Relaxed point defects in InSe2Li3Cl2 (P-4m2)

Each is one defect in a periodic cell, named by the atoms that it adds and removes. Nearby atoms may have rearranged, and its site needn't be the most stable one. Unless it was free, the lattice is the bulk crystal's, which may come from another functional.

One Li vacancy (Cl16In8Li23Se16, charge +1), loosely relaxed in r2SCAN+rVV10:
63
Lattice="-8.1592 -8.1592 0 8.1592 -8.1592 0 0 -8.1592 11.0121" pbc="T T T"
In -4.077 -12.237 0.056
In -0.005 -8.151 0.057
In 4.084 -8.158 0.062
In -0.013 -4.082 0.06
Se 0.826 -14.278 1.433
Se -4.927 -6.119 1.438
Se -4.108 -10.151 1.589
Se 0.032 -10.24 1.588
Se 4.053 -10.24 1.593
Se 0.032 -1.993 1.588
Se -0.096 -6.119 1.674
Se 4.203 -6.117 1.675
Li -2.037 -10.199 3.023
Li 6.123 -10.195 3.027
Li -6.116 -10.165 3.146
Li 2.043 -10.227 3.147
Li 2.051 -6.118 3.103
Li -2.114 -14.276 3.38
Li -1.906 -6.121 3.403
Cl -2.014 -16.366 4.296
Cl 2.042 -16.366 4.315
Cl -6.117 -12.229 4.307
Cl -2.014 -12.186 4.295
Cl 2.041 -12.187 4.315
Cl 6.106 -12.184 4.295
Cl -2.056 -8.214 4.297
Cl 2.041 -8.165 4.31
Li 0.002 -20.324 5.529
Li 0.067 -16.295 5.493
Li 4.022 -16.299 5.489
Li 0.065 -12.257 5.493
Li 4.022 -12.258 5.486
Li -4.071 -12.173 5.523
Li 0 -8.231 5.531
Li 4.089 -8.222 5.525
Cl -0.041 -6.118 6.646
Cl -4.036 -14.276 6.654
Cl -0.01 -14.278 6.75
Cl 4.091 -14.277 6.745
Cl -0.044 -18.309 6.766
Cl -4.035 -10.157 6.76
Cl -0.047 -10.247 6.768
Cl 4.126 -10.242 6.757
Li 2.042 -18.174 7.837
Li -6.119 -14.279 7.772
Li 2.043 -10.38 7.833
Li -2.038 -14.276 7.915
Li 2.042 -14.278 7.937
Li 6.121 -14.277 7.908
Li -2.042 -18.353 8.01
Li -2.045 -10.205 8.012
Se 2.03 -20.309 9.165
Se -6.12 -16.405 9.168
Se -2.032 -20.445 9.471
Se -2.056 -16.266 9.48
Se 2.043 -16.271 9.5
Se 6.131 -16.27 9.47
Se -2.064 -12.289 9.484
Se 2.033 -12.282 9.499
In 0.125 -8.275 10.844
In 0.109 -20.278 10.855
In 3.955 -20.279 10.864
In -4.204 -16.428 10.853

One Li vacancy (Cl16In8Li23Se16, atomic moments summing to 0.6 μB), loosely relaxed in r2SCAN+rVV10:
63
Lattice="-8.1592 -8.1592 0 8.1592 -8.1592 0 0 -8.1592 11.0121" pbc="T T T"
In -4.061 -12.243 0.031
In -0.02 -8.152 0.032
In 4.095 -8.151 0.032
In -0.011 -4.082 0.032
Se 0.483 -14.274 1.584
Se -4.09 -10.181 1.601
Se 0.016 -10.215 1.603
Se 4.069 -10.214 1.602
Se -4.553 -6.117 1.581
Se -0.122 -6.116 1.643
Se 4.205 -6.117 1.644
Se 0.016 -2.024 1.6
Li 2.041 -6.118 3.033
Li -1.828 -14.278 3.097
Li -6.116 -10.2 3.122
Li -2.038 -10.197 3.064
Li 2.043 -10.195 3.124
Li 6.123 -10.198 3.064
Li -2.246 -6.118 3.098
Cl 2.043 -16.41 4.326
Cl -2 -16.311 4.265
Cl -6.118 -12.267 4.292
Cl -2.001 -12.244 4.263
Cl 6.083 -12.243 4.265
Cl 2.042 -12.145 4.327
Cl -2.076 -8.152 4.265
Cl 2.042 -8.128 4.293
Li -4.055 -16.317 5.486
Li 0.058 -16.315 5.485
Li 4.028 -16.314 5.487
Li -4.056 -12.238 5.485
Li 0.057 -12.241 5.486
Li 4.028 -12.241 5.486
Li 8.141 -12.237 5.486
Li -0.018 -8.158 5.485
Cl -0.038 -18.36 6.729
Cl -4.058 -14.277 6.707
Cl -0.008 -14.278 6.738
Cl 4.091 -14.278 6.74
Cl -4.041 -10.203 6.729
Cl -0.039 -10.194 6.729
Cl 4.121 -10.193 6.729
Cl -0.019 -6.118 6.706
Li 2.041 -18.276 7.875
Li -6.118 -14.273 7.894
Li -2.036 -14.278 7.939
Li 2.042 -14.277 7.925
Li 6.121 -14.276 7.94
Li 2.041 -10.282 7.871
Li -2.037 -18.358 7.989
Li -2.039 -10.196 7.988
Se 2.038 -20.34 9.315
Se -6.122 -16.372 9.306
Se -2.01 -20.421 9.464
Se -2.066 -16.293 9.458
Se 2.038 -16.288 9.462
Se 6.142 -16.292 9.46
Se -2.06 -12.261 9.458
Se 2.042 -12.267 9.463
In 0.076 -20.372 10.97
In 4.008 -20.371 10.967
In -8.095 -16.339 10.972
In -4.148 -16.34 10.969

One Li vacancy (Cl32In16Li47Se32, charge -1), relaxed in r2SCAN+rVV10:
127
Lattice="8.1592 8.1592 -11.0121 8.1592 -8.1592 -11.0121 -8.1592 8.1592 -11.0121" pbc="T T T"
Li 6.134 6.125 -29.974
Li 10.199 6.113 -29.945
Cl 6.115 8.161 -28.757
Li 4.08 4.079 -27.524
Li 8.157 4.086 -27.522
Cl 4.074 6.124 -26.32
Cl 8.13 6.11 -26.298
Cl 4.077 10.199 -26.319
Li 6.107 6.115 -25.079
Se 2.04 4.093 -23.611
Se 6.094 4.079 -23.601
Se 10.199 4.09 -23.619
Se 2.04 8.167 -23.621
Se 6.116 8.167 -23.622
Se 2.04 12.232 -23.621
In 0.023 0.071 -21.973
In 4.056 0.071 -21.972
In 0.023 4.009 -21.973
In 4.056 4.009 -21.972
In 8.147 4.075 -22.036
In 0.004 8.142 -22.023
In 4.076 8.143 -22.023
In 8.158 8.156 -22.037
In 0.004 12.254 -22.023
Se 8.139 2.04 -20.433
Se 12.258 2.04 -20.433
Se 0.005 6.115 -20.436
Se 4.076 6.116 -20.436
Se 8.158 6.12 -20.44
Se 0.002 10.198 -20.449
Se 4.079 10.199 -20.449
Se 0.005 14.281 -20.436
Se 0.154 2.04 -20.345
Se 3.925 2.04 -20.346
Li 6.106 -2.035 -18.962
Li 10.199 -2.038 -18.968
Li -1.954 2.04 -19.003
Li 6.033 2.04 -19.004
Li 10.199 2.04 -18.979
Li -2.025 6.115 -18.962
Li 6.106 6.115 -18.963
Li -2.033 10.2 -18.97
Li 2.04 10.2 -18.967
Li 6.113 10.199 -18.97
Li 2.041 6.126 -18.934
Cl 2.041 -0.129 -17.688
Cl 6.125 0.002 -17.746
Cl 10.2 0.003 -17.745
Cl -2.044 4.079 -17.745
Cl 6.124 4.078 -17.746
Cl 10.2 4.077 -17.746
Cl 2.041 4.208 -17.689
Cl -2.043 8.165 -17.736
Cl 2.04 8.19 -17.714
Cl 6.124 8.164 -17.736
Cl -2.043 12.234 -17.736
Cl 2.04 12.209 -17.713
Li 0.046 0.009 -16.565
Li 4.035 0.007 -16.565
Li 0.046 4.074 -16.565
Li 4.035 4.073 -16.565
Li 4.082 -4.074 -16.51
Li 8.159 -4.08 -16.513
Li 8.15 0.005 -16.534
Li 12.249 0.005 -16.534
Li 8.15 4.075 -16.535
Li -4.079 8.16 -16.512
Li -0.002 8.155 -16.51
Li 4.083 8.154 -16.51
Cl 4.109 -2.05 -15.286
Cl 8.165 -2.035 -15.308
Cl -0.011 2.041 -15.303
Cl 4.091 2.04 -15.303
Cl 8.163 2.04 -15.308
Cl -4.085 6.115 -15.308
Cl -0.029 6.13 -15.286
Cl 4.109 6.13 -15.286
Cl 8.165 6.114 -15.308
Cl -4.081 10.199 -15.297
Cl -0.007 10.2 -15.291
Cl 4.086 10.199 -15.291
Li 2.04 -2.03 -14.116
Li 6.133 -2.044 -14.067
Li 10.199 -2.042 -14.067
Li -2.032 2.041 -14.097
Li 2.04 2.041 -14.126
Li 6.112 2.04 -14.096
Li 10.199 2.04 -14.084
Li -2.053 6.126 -14.067
Li 2.04 6.112 -14.115
Li 6.133 6.125 -14.067
Li -2.043 10.2 -14.059
Li 2.04 10.2 -14.075
Se 6.144 -4.08 -12.589
Se 2.04 0.006 -12.616
Se 6.123 0.007 -12.61
Se -2.043 4.074 -12.61
Se 2.04 4.076 -12.616
Se 6.123 4.073 -12.61
Se -6.119 8.146 -12.599
Se -2.065 8.161 -12.588
Se 2.039 8.151 -12.607
Se 6.143 8.16 -12.589
In 4.091 -4.084 -11.024
In 4.082 -0.004 -11.025
In -4.083 4.095 -11.011
In -0.002 4.084 -11.025
In 4.082 4.083 -11.025
In -0.013 8.165 -11.023
In 4.091 8.164 -11.024
Se 4.082 -2.039 -9.428
Se 0.001 2.04 -9.434
Se 4.08 2.04 -9.434
Se -4.085 6.122 -9.423
Se -0.002 6.119 -9.428
Se 4.082 6.119 -9.428
Li 2.04 -2.041 -7.956
Li 2.04 2.04 -7.956
Cl 2.04 0.002 -6.727
Cl -2.036 4.075 -6.724
Cl 2.04 4.078 -6.727
Li 4.089 -4.084 -5.522
Li 0 0 -5.5
Cl 0.002 2.04 -4.285
Li 2.04 -2.037 -3.055
Li -2.037 2.04 -3.047
Li 2.04 2.04 -3.032
